Relaxed crystal structures

MgTl (Pm-3m), relaxed in PBEsol:
{"group": "Pm-3m", "cell": {"a": 3.619}, "sites": [["Mg", "1a", 0, 0, 0], ["Tl", "1b", 0.5, 0.5, 0.5]]}

MgTl (R-3m), relaxed in r2SCAN:
{"group": "R-3m", "cell": {"a": 3.386, "c": 31.032}, "sites": [["Mg", "6c", 0, 0, 0.1268], ["Tl", "6c", 0, 0, 0.3783]]}

MgTl (R-3m), no spin, relaxed in r2SCAN:
{"group": "R-3m", "cell": {"a": 3.402, "c": 60.378}, "sites": [["Tl", "6c", 0, 0, 0.6899], ["Mg", "6c", 0, 0, 0.0652], ["Tl", "6c", 0, 0, 0.4388], ["Mg", "6c", 0, 0, 0.8128]]}

MgTl (R-3m), relaxed in r2SCAN:
{"group": "R-3m", "cell": {"a": 3.452, "c": 143.529}, "sites": [["Tl", "6c", 0, 0, 0.6762], ["Mg", "6c", 0, 0, 0.0269], ["Tl", "6c", 0, 0, 0.3767], ["Mg", "6c", 0, 0, 0.7265], ["Tl", "6c", 0, 0, 0.0762], ["Mg", "6c", 0, 0, 0.4259], ["Tl", "6c", 0, 0, 0.7756], ["Mg", "6c", 0, 0, 0.1252], ["Tl", "6c", 0, 0, 0.475], ["Mg", "6c", 0, 0, 0.8248]]}

MgBi (R-3m), relaxed in r2SCAN:
{"group": "R-3m", "cell": {"a": 4.639, "c": 93.709}, "sites": [["Mg", "6c", 0, 0, 0.3435], ["Bi", "6c", 0, 0, 0.6886], ["Mg", "6c", 0, 0, 0.0396], ["Bi", "6c", 0, 0, 0.3908], ["Mg", "6c", 0, 0, 0.7358], ["Mg", "6c", 0, 0, 0.4228], ["Bi", "6c", 0, 0, 0.7681], ["Mg", "6c", 0, 0, 0.1183], ["Bi", "6c", 0, 0, 0.4707], ["Bi", "6c", 0, 0, 0.8223]]}
